Relaxed structures from a DFT study of a neutral B atom on Si's site in H-covered 4H-SiC(000-1)

They can include metastable forms and reference structures, such as a clean host or a free molecule. Learned potentials proposed many of the starting structures, and made any amorphous part.

A slab (BC60H24Si59), relaxed in r2SCAN+rVV10 with the first 36 atoms held:
144
Lattice="10.6518 0 0 -5.3259 9.2247 0 0 0 25" pbc="T T F"
H 1.775 0 6
H 7.101 0 6
H -0.888 1.538 6
H 4.438 1.538 6
H 1.775 3.075 6
H 7.101 3.075 6
H -0.888 4.612 6
H 4.438 4.612 6
H -3.551 6.15 6
H 1.775 6.15 6
H -0.888 7.687 6
H 4.438 7.687 6
Si 1.775 0 7.49
Si 7.101 0 7.49
Si -0.888 1.538 7.49
Si 4.438 1.538 7.49
Si 1.775 3.075 7.49
Si 7.101 3.075 7.49
Si -0.888 4.612 7.49
Si 4.438 4.612 7.49
Si -3.551 6.15 7.49
Si 1.775 6.15 7.49
Si -0.888 7.687 7.49
Si 4.438 7.687 7.49
C 3.551 0 8.117
C 8.877 0 8.117
C 0.888 1.538 8.117
C 6.213 1.538 8.117
C -1.775 3.075 8.117
C 3.551 3.075 8.117
C 0.888 4.612 8.117
C 6.213 4.612 8.117
C -1.775 6.15 8.117
C 3.551 6.15 8.117
C -4.438 7.687 8.117
C 0.888 7.687 8.117
Si 3.551 0.001 10.001
Si 8.877 0.001 10.001
Si 0.888 1.538 10
Si 6.214 1.538 10.001
Si -1.775 3.075 10.001
Si 3.551 3.075 10.001
Si 0.888 4.613 10.001
Si 6.214 4.613 10.001
Si 3.551 6.15 10.001
Si -1.775 6.151 10.001
Si -4.438 7.688 10.001
Si 0.888 7.688 10
C 0 0 10.628
C 5.326 0 10.627
C 2.663 1.537 10.627
C 7.989 1.537 10.63
C 0 3.075 10.628
C 5.326 3.075 10.628
C -2.663 4.613 10.628
C 2.663 4.612 10.63
C 0 6.15 10.628
C 5.326 6.15 10.628
C -2.663 7.688 10.63
C 2.663 7.687 10.628
Si 5.325 0 12.518
Si 10.651 -0.001 12.517
Si 2.664 1.537 12.518
Si 7.985 1.536 12.521
Si -0.001 3.074 12.517
Si 5.324 3.072 12.519
Si -2.663 4.612 12.518
Si 2.664 4.609 12.521
Si 0 6.149 12.517
Si 5.326 6.149 12.518
Si -2.661 7.69 12.522
Si 2.663 7.686 12.517
C 0.887 1.538 13.15
C 0.889 7.687 13.15
C 3.554 0.005 13.158
C 8.877 0 13.153
C 6.211 1.538 13.155
C -1.775 3.076 13.154
C 3.552 3.073 13.155
C 0.887 4.613 13.153
C 6.214 4.614 13.15
C -1.775 6.151 13.154
C 3.551 6.15 13.154
C -4.438 7.688 13.154
Si 3.561 0.017 15.05
Si 0.886 1.534 15.033
Si 6.188 1.529 15.047
Si 3.557 3.049 15.047
Si 8.87 3.071 15.038
Si 0.887 4.605 15.038
Si 6.21 4.606 15.033
Si 3.55 6.142 15.038
Si -1.775 6.15 15.039
Si -4.438 7.687 15.039
Si 0.886 7.684 15.033
Si 3.545 9.22 15.038
C 1.777 0.004 15.661
C 4.442 1.543 15.725
C 9.763 1.537 15.668
C 1.773 3.073 15.659
C 7.098 3.075 15.66
C -0.889 4.613 15.673
C 4.44 4.61 15.66
C 1.776 6.148 15.668
C -3.55 6.15 15.669
C -0.885 7.691 15.661
C 4.44 7.687 15.673
C 1.775 9.222 15.659
B 4.457 1.57 17.43
Si 7.056 0.031 17.55
Si 1.825 3.051 17.55
Si 7.054 3.054 17.549
Si 4.444 4.561 17.549
Si 1.828 0.043 17.551
Si -0.891 1.543 17.56
Si -0.884 4.619 17.566
Si 1.782 6.15 17.56
Si -3.544 6.162 17.56
Si 4.442 7.693 17.566
Si -0.877 7.754 17.551
C 3.63 0.136 18.064
C 6.048 1.533 18.053
C 3.63 2.929 18.053
C 8.849 0.007 18.154
C 0.884 1.54 18.153
C 8.847 3.07 18.154
C 0.907 4.592 18.154
C 6.214 4.613 18.155
C 3.562 6.121 18.154
C -1.766 6.18 18.155
C -4.417 7.71 18.155
C 0.892 7.685 18.153
H 3.667 0.202 19.163
H 5.977 1.537 19.153
H 3.668 2.87 19.153
H 8.849 0.011 19.255
H 0.899 1.538 19.253
H 8.846 3.064 19.255
H 0.911 4.594 19.255
H 6.208 4.602 19.255
H 3.556 6.118 19.255
H -1.772 6.183 19.256
H -4.411 7.707 19.256
H 0.883 7.697 19.253

A slab (BC60H24Si59, net moment 1 μB), relaxed in r2SCAN+rVV10 with the first 36 atoms held:
144
Lattice="10.6518 0 0 -5.3259 9.2247 0 0 0 25" pbc="T T F"
H 1.775 0 6
H 7.101 0 6
H -0.888 1.538 6
H 4.438 1.538 6
H 1.775 3.075 6
H 7.101 3.075 6
H -0.888 4.612 6
H 4.438 4.612 6
H -3.551 6.15 6
H 1.775 6.15 6
H -0.888 7.687 6
H 4.438 7.687 6
Si 1.775 0 7.49
Si 7.101 0 7.49
Si -0.888 1.538 7.49
Si 4.438 1.538 7.49
Si 1.775 3.075 7.49
Si 7.101 3.075 7.49
Si -0.888 4.612 7.49
Si 4.438 4.612 7.49
Si -3.551 6.15 7.49
Si 1.775 6.15 7.49
Si -0.888 7.687 7.49
Si 4.438 7.687 7.49
C 3.551 0 8.117
C 8.877 0 8.117
C 0.888 1.538 8.117
C 6.213 1.538 8.117
C -1.775 3.075 8.117
C 3.551 3.075 8.117
C 0.888 4.612 8.117
C 6.213 4.612 8.117
C -1.775 6.15 8.117
C 3.551 6.15 8.117
C -4.438 7.687 8.117
C 0.888 7.687 8.117
Si 3.551 0 10.001
Si 8.876 0 10
Si 0.888 1.536 10.001
Si 6.213 1.537 10.001
Si -1.775 3.075 10
Si 3.55 3.074 10.001
Si 0.888 4.612 10
Si 6.214 4.613 10
Si -1.775 6.151 10.002
Si 3.55 6.15 10
Si -4.437 7.688 10.002
Si 0.886 7.687 10.001
C -0.001 -0.001 10.627
C 5.324 0 10.63
C 2.663 1.536 10.63
C 7.989 1.537 10.627
C 0.001 3.074 10.626
C 5.326 3.075 10.625
C -2.662 4.613 10.627
C 2.663 4.612 10.627
C 0 6.149 10.627
C 5.326 6.151 10.627
C -2.662 7.69 10.636
C 2.662 7.687 10.626
Si 5.324 0 12.521
Si 2.664 1.536 12.521
Si 7.988 1.537 12.516
Si 0.001 3.073 12.515
Si 5.326 3.074 12.513
Si -2.662 4.613 12.515
Si 2.663 4.612 12.516
Si -0.001 6.148 12.517
Si 5.326 6.151 12.516
Si -2.66 7.693 12.531
Si 2.661 7.687 12.515
Si 5.325 9.223 12.517
C 6.212 1.537 13.147
C -1.774 3.074 13.148
C 3.551 3.073 13.147
C 6.214 4.613 13.144
C 3.549 6.151 13.148
C 3.55 9.223 13.15
C 3.556 0.009 13.178
C 0.886 1.534 13.15
C 0.887 4.611 13.15
C -1.774 6.15 13.156
C -4.439 7.688 13.156
C 0.886 7.684 13.15
Si 0.884 1.534 15.032
Si 6.21 1.533 15.029
Si -1.775 3.073 15.03
Si 3.549 3.07 15.029
Si 0.887 4.606 15.033
Si 6.213 4.612 15.022
Si -1.776 6.149 15.039
Si 3.549 6.149 15.03
Si -4.439 7.687 15.039
Si 0.886 7.683 15.032
Si 3.546 9.221 15.033
Si 3.562 0.021 15.077
C 7.103 3.076 15.646
C 4.438 4.615 15.646
C 1.774 0.001 15.674
C 9.76 1.533 15.663
C 4.456 1.568 15.725
C 1.773 3.068 15.651
C -0.887 4.607 15.668
C 1.773 6.144 15.663
C 7.1 6.147 15.664
C -0.886 7.687 15.674
C 4.434 7.685 15.668
C 1.771 9.219 15.651
B 4.582 1.786 17.329
Si 7.039 0.014 17.536
Si 1.818 3.028 17.536
Si 7.064 3.057 17.528
Si 4.442 4.571 17.528
Si 1.755 0.007 17.559
Si 9.746 1.523 17.553
Si -0.885 4.582 17.558
Si 1.772 6.127 17.553
Si 7.095 6.14 17.553
Si -0.871 7.673 17.559
Si 4.411 7.674 17.558
C 6.029 1.537 18.03
C 3.643 2.915 18.03
C 8.841 3.048 18.15
C 0.909 4.569 18.148
C 6.206 4.6 18.142
C 3.545 6.106 18.15
C 3.502 9.221 18.148
C 0.871 1.531 18.154
C -1.776 6.128 18.156
C 0.89 7.67 18.155
C 6.195 7.676 18.155
C -1.832 9.126 18.194
H 5.94 1.59 19.126
H 3.733 2.865 19.126
H 8.831 0.001 19.25
H 3.659 0.187 19.235
H 0.911 4.574 19.25
H 6.201 4.591 19.242
H 0.879 1.539 19.255
H 8.838 3.048 19.25
H -1.781 6.134 19.256
H 3.546 6.103 19.25
H 0.894 7.68 19.255
H 6.203 7.674 19.256

A slab (BC60H24Si59), relaxed in r2SCAN+rVV10 with the first 36 atoms held:
144
Lattice="10.6518 0 0 -5.3259 9.2247 0 0 0 25" pbc="T T F"
H 1.775 0 6
H 7.101 0 6
H -0.888 1.538 6
H 4.438 1.538 6
H 1.775 3.075 6
H 7.101 3.075 6
H -0.888 4.612 6
H 4.438 4.612 6
H -3.551 6.15 6
H 1.775 6.15 6
H -0.888 7.687 6
H 4.438 7.687 6
Si 1.775 0 7.49
Si 7.101 0 7.49
Si -0.888 1.538 7.49
Si 4.438 1.538 7.49
Si 1.775 3.075 7.49
Si 7.101 3.075 7.49
Si -0.888 4.612 7.49
Si 4.438 4.612 7.49
Si -3.551 6.15 7.49
Si 1.775 6.15 7.49
Si -0.888 7.687 7.49
Si 4.438 7.687 7.49
C 3.551 0 8.117
C 8.877 0 8.117
C 0.888 1.538 8.117
C 6.213 1.538 8.117
C -1.775 3.075 8.117
C 3.551 3.075 8.117
C 0.888 4.612 8.117
C 6.213 4.612 8.117
C -1.775 6.15 8.117
C 3.551 6.15 8.117
C -4.438 7.687 8.117
C 0.888 7.687 8.117
Si 3.551 0.005 10.003
Si 8.877 0.001 9.999
Si 0.892 1.54 10.003
Si 6.211 1.542 10.003
Si -1.775 3.076 9.998
Si 3.552 3.076 10.001
Si 0.893 4.612 10.003
Si 6.21 4.61 10.003
Si 3.55 6.146 10.003
Si -1.775 6.151 9.999
Si -4.438 7.688 9.999
Si 0.888 7.688 9.998
C 0.001 0.001 10.626
C 5.326 -0.001 10.625
C 2.666 1.543 10.638
C 7.988 1.537 10.625
C -0.001 3.075 10.625
C 5.319 3.074 10.639
C 2.666 4.606 10.639
C 7.988 4.612 10.626
C 0 6.149 10.625
C 5.326 6.15 10.626
C -2.663 7.688 10.626
C 2.663 7.686 10.626
Si 0.001 0 12.514
Si 5.324 0 12.513
Si 7.984 1.536 12.514
Si 2.675 1.559 12.54
Si 0.001 3.074 12.513
Si 5.295 3.07 12.544
Si 2.674 4.583 12.543
Si 7.983 4.608 12.514
Si 0.001 6.145 12.514
Si 5.322 6.143 12.514
Si -2.664 7.688 12.514
Si 2.662 7.68 12.514
C 3.551 0.003 13.145
C 8.878 0 13.147
C 0.89 1.539 13.145
C 6.214 1.538 13.144
C -1.775 3.075 13.146
C 0.888 4.613 13.144
C 6.212 4.612 13.146
C 3.55 6.148 13.146
C -1.776 6.151 13.147
C -4.438 7.688 13.147
C 0.887 7.688 13.146
C 3.551 3.075 13.262
Si 3.549 0.039 15.023
Si 0.922 1.555 15.023
Si 6.171 1.553 15.024
B 3.533 3.045 14.991
Si 8.876 3.07 15.026
Si 0.922 4.583 15.024
Si 6.169 4.582 15.026
Si -1.779 6.144 15.028
Si 3.546 6.096 15.026
Si 0.884 7.685 15.026
Si 6.208 7.678 15.027
Si 3.547 9.219 15.028
C 4.379 1.644 15.605
C 1.897 3.077 15.605
C 4.384 4.518 15.615
C 7.089 0.011 15.655
C -0.87 1.541 15.655
C 7.104 3.074 15.655
C -0.872 4.607 15.655
C 7.089 6.137 15.657
C 1.773 6.151 15.655
C -0.893 7.704 15.655
C 4.434 7.67 15.657
C -3.552 9.223 15.654
Si 1.781 0.009 17.542
Si 7.099 0.01 17.544
Si -0.877 1.546 17.545
Si 4.427 1.571 17.491
Si 1.81 3.082 17.491
Si 7.101 3.08 17.542
Si -0.878 4.615 17.544
Si 4.428 4.594 17.499
Si 1.78 6.152 17.542
Si 7.099 6.151 17.547
Si -0.885 7.7 17.545
Si 4.44 7.686 17.547
C 3.558 0.018 18.124
C 8.879 0.005 18.139
C 6.202 1.544 18.124
C 0.9 1.553 18.125
C -1.774 3.079 18.143
C 0.899 4.606 18.124
C 6.204 4.613 18.129
C 3.556 6.142 18.129
C -1.773 6.154 18.139
C -4.435 7.693 18.144
C 0.89 7.691 18.143
C 3.553 3.079 18.151
H 3.572 0.046 19.225
H 8.877 0.004 19.24
H 6.167 1.544 19.225
H 0.917 1.579 19.225
H -1.776 3.078 19.244
H 3.55 3.074 19.25
H 0.916 4.575 19.225
H 6.174 4.608 19.23
H 3.566 6.113 19.23
H -1.772 6.152 19.24
H -4.435 7.692 19.245
H 0.89 7.689 19.244

A slab (BC60H24Si59, net moment 1 μB), relaxed in r2SCAN+rVV10 with the first 36 atoms held:
144
Lattice="10.6518 0 0 -5.3259 9.2247 0 0 0 25" pbc="T T F"
H 1.775 0 6
H 7.101 0 6
H -0.888 1.538 6
H 4.438 1.538 6
H 1.775 3.075 6
H 7.101 3.075 6
H -0.888 4.612 6
H 4.438 4.612 6
H -3.551 6.15 6
H 1.775 6.15 6
H -0.888 7.687 6
H 4.438 7.687 6
Si 1.775 0 7.49
Si 7.101 0 7.49
Si -0.888 1.538 7.49
Si 4.438 1.538 7.49
Si 1.775 3.075 7.49
Si 7.101 3.075 7.49
Si -0.888 4.612 7.49
Si 4.438 4.612 7.49
Si -3.551 6.15 7.49
Si 1.775 6.15 7.49
Si -0.888 7.687 7.49
Si 4.438 7.687 7.49
C 3.551 0 8.117
C 8.877 0 8.117
C 0.888 1.538 8.117
C 6.213 1.538 8.117
C -1.775 3.075 8.117
C 3.551 3.075 8.117
C 0.888 4.612 8.117
C 6.213 4.612 8.117
C -1.775 6.15 8.117
C 3.551 6.15 8.117
C -4.438 7.687 8.117
C 0.888 7.687 8.117
Si 3.551 0.005 10.004
Si 8.877 0 9.998
Si 0.892 1.539 10.004
Si 6.209 1.539 10.004
Si -1.776 3.074 9.998
Si 3.551 3.073 10.001
Si 0.888 4.611 10
Si 6.21 4.609 10.004
Si -1.776 6.15 9.998
Si 3.552 6.149 10
Si -4.438 7.687 9.998
Si 0.887 7.688 9.998
C 0.001 0 10.623
C 5.326 -0.001 10.627
C 2.669 1.546 10.644
C 7.988 1.537 10.624
C -0.001 3.075 10.623
C 5.316 3.074 10.645
C -2.663 4.611 10.623
C 2.666 4.608 10.631
C 0 6.15 10.623
C 5.327 6.15 10.623
C -2.662 7.688 10.624
C 2.663 7.687 10.623
Si 5.326 0.001 12.516
Si 7.988 1.538 12.511
Si 2.669 1.559 12.548
Si 0.001 3.073 12.509
Si 5.305 3.081 12.548
Si 2.664 4.611 12.521
Si 7.989 4.609 12.51
Si 5.327 6.148 12.509
Si -0.001 6.151 12.51
Si -2.663 7.688 12.511
Si 2.663 7.689 12.51
Si -5.323 9.223 12.51
C 3.551 0.001 13.148
C 0.887 1.534 13.139
C 6.213 1.537 13.148
C -1.773 3.073 13.143
C 0.886 4.614 13.138
C 6.217 4.611 13.139
C -1.775 6.148 13.145
C 3.55 6.152 13.138
C -4.437 7.685 13.143
C 0.888 7.687 13.147
C 3.553 9.224 13.145
C 3.542 3.09 13.269
B 3.394 3.347 14.888
Si 0.934 1.55 15.011
Si 6.231 1.537 15.022
Si -1.765 3.063 15.023
Si 0.909 4.605 15.012
Si 6.18 4.578 15.011
Si -1.778 6.127 15.025
Si 3.546 6.128 15.012
Si 0.89 7.683 15.028
Si 6.219 7.673 15.023
Si -1.784 9.21 15.022
Si 3.572 9.216 15.025
C -0.856 1.535 15.649
C 1.914 3.082 15.58
C 4.363 4.495 15.58
C 1.778 6.146 15.649
C 7.087 6.121 15.649
C 4.518 1.399 15.722
C 7.11 3.065 15.654
C -0.868 4.592 15.653
C -0.887 7.667 15.664
C 4.446 7.66 15.653
C -3.546 9.212 15.654
C 1.793 9.213 15.664
Si -0.869 1.525 17.538
Si 1.823 3.065 17.478
Si 7.109 3.058 17.543
Si -0.872 4.59 17.543
Si 4.423 4.567 17.478
Si 1.785 6.134 17.537
Si 7.103 6.128 17.538
Si 4.45 7.662 17.543
Si -3.539 9.209 17.543
Si 4.456 1.507 17.584
Si -0.882 7.667 17.557
Si 1.79 9.209 17.557
C 0.912 1.539 18.102
C -1.765 3.057 18.139
C 3.564 3.051 18.135
C 0.911 4.584 18.114
C 6.2 4.592 18.102
C -1.769 6.123 18.139
C 3.564 6.116 18.114
C -4.427 7.669 18.139
C 0.899 7.668 18.145
C 3.571 9.206 18.139
C 6.236 1.521 18.169
C -1.772 9.197 18.169
H 0.939 1.59 19.202
H 3.548 3.08 19.235
H 8.887 3.055 19.24
H 0.931 4.553 19.214
H 6.143 4.594 19.202
H -1.778 6.117 19.24
H 3.581 6.082 19.214
H -4.426 7.669 19.24
H 0.901 7.664 19.246
H 3.58 9.211 19.24
H 6.265 1.534 19.269
H -1.797 9.178 19.269

A slab (BC60H24Si59), relaxed in r2SCAN+rVV10 with the first 36 atoms held:
144
Lattice="10.6518 0 0 -5.3259 9.2247 0 0 0 25" pbc="T T F"
H 1.775 0 6
H 7.101 0 6
H -0.888 1.538 6
H 4.438 1.538 6
H 1.775 3.075 6
H 7.101 3.075 6
H -0.888 4.612 6
H 4.438 4.612 6
H -3.551 6.15 6
H 1.775 6.15 6
H -0.888 7.687 6
H 4.438 7.687 6
Si 1.775 0 7.49
Si 7.101 0 7.49
Si -0.888 1.538 7.49
Si 4.438 1.538 7.49
Si 1.775 3.075 7.49
Si 7.101 3.075 7.49
Si -0.888 4.612 7.49
Si 4.438 4.612 7.49
Si -3.551 6.15 7.49
Si 1.775 6.15 7.49
Si -0.888 7.687 7.49
Si 4.438 7.687 7.49
C 3.551 0 8.117
C 8.877 0 8.117
C 0.888 1.538 8.117
C 6.213 1.538 8.117
C -1.775 3.075 8.117
C 3.551 3.075 8.117
C 0.888 4.612 8.117
C 6.213 4.612 8.117
C -1.775 6.15 8.117
C 3.551 6.15 8.117
C -4.438 7.687 8.117
C 0.888 7.687 8.117
Si 3.541 0.029 10.019
Si 8.883 0.005 9.997
Si 0.917 1.544 10.019
Si 6.214 1.541 9.996
Si -1.769 3.078 9.997
Si 3.538 3.054 10.02
Si 0.889 4.614 9.996
Si 6.212 4.612 9.997
Si 3.551 6.149 9.997
Si -1.775 6.158 9.997
Si -4.435 7.693 9.995
Si 0.887 7.694 9.997
C 0.002 0 10.622
C 5.326 0.002 10.62
C 7.99 1.538 10.622
C 0.001 3.077 10.62
C 5.324 3.072 10.622
C -2.664 4.613 10.622
C 2.66 4.609 10.622
C 5.325 6.15 10.623
C -0.001 6.151 10.622
C -2.665 7.69 10.622
C 2.663 7.687 10.622
C 2.66 1.533 10.737
Si 0.035 0.018 12.506
Si 5.284 0.018 12.505
B 2.646 1.509 12.488
Si 7.989 1.534 12.508
Si 0.036 3.048 12.506
Si 5.283 3.044 12.507
Si 2.657 4.56 12.507
Si 7.986 4.608 12.507
Si -0.005 6.149 12.508
Si 5.321 6.142 12.508
Si -2.667 7.727 12.505
Si 2.66 7.683 12.506
C 8.894 0.004 13.139
C 3.493 0.104 13.098
C 1.005 1.54 13.098
C 6.216 1.537 13.142
C 3.498 2.985 13.105
C -1.759 3.072 13.138
C 0.885 4.615 13.142
C 6.202 4.601 13.139
C 3.545 6.135 13.139
C -1.782 6.167 13.139
C -4.439 7.688 13.143
C 0.876 7.701 13.138
Si 3.534 0.02 14.98
Si 0.911 1.534 14.98
Si 6.209 1.535 15.021
Si -1.772 3.071 15.018
Si 3.535 3.05 14.982
Si 0.886 4.608 15.021
Si 6.206 4.604 15.019
Si 3.545 6.141 15.019
Si -1.781 6.154 15.018
Si 0.881 7.69 15.018
Si 6.212 7.686 15.022
Si 3.554 9.223 15.018
C 7.103 0 15.649
C -0.874 1.536 15.634
C 7.103 3.072 15.65
C -0.891 4.615 15.649
C 4.429 4.599 15.638
C 1.77 6.151 15.65
C -0.897 7.7 15.634
C 4.436 1.536 15.65
C 1.773 3.074 15.65
C 7.096 6.146 15.65
C 4.436 7.682 15.65
C -3.553 9.224 15.65
Si 1.775 0.003 17.536
Si 7.101 0.002 17.539
Si -0.881 1.539 17.526
Si 4.435 1.538 17.536
Si 1.775 3.074 17.536
Si 7.101 3.075 17.539
Si -0.888 4.615 17.539
Si 4.433 4.607 17.53
Si 1.772 6.151 17.539
Si 7.099 6.15 17.54
Si -0.893 7.695 17.526
Si 4.437 7.687 17.54
C 3.549 0.002 18.136
C 8.878 0.003 18.131
C 0.888 1.538 18.136
C 6.212 1.538 18.136
C -1.774 3.073 18.131
C 3.548 3.074 18.137
C 0.886 4.613 18.136
C 6.21 4.611 18.132
C 3.549 6.147 18.132
C -1.776 6.154 18.131
C -4.439 7.689 18.136
C 0.883 7.689 18.131
H 8.883 0.011 19.232
H 0.883 1.537 19.237
H 6.21 1.537 19.237
H -1.768 3.065 19.232
H 3.549 3.075 19.237
H 0.886 4.611 19.237
H 6.201 4.609 19.233
H 3.552 6.138 19.233
H -1.771 6.163 19.232
H -4.439 7.689 19.237
H 0.873 7.69 19.232
H -1.775 9.222 19.237
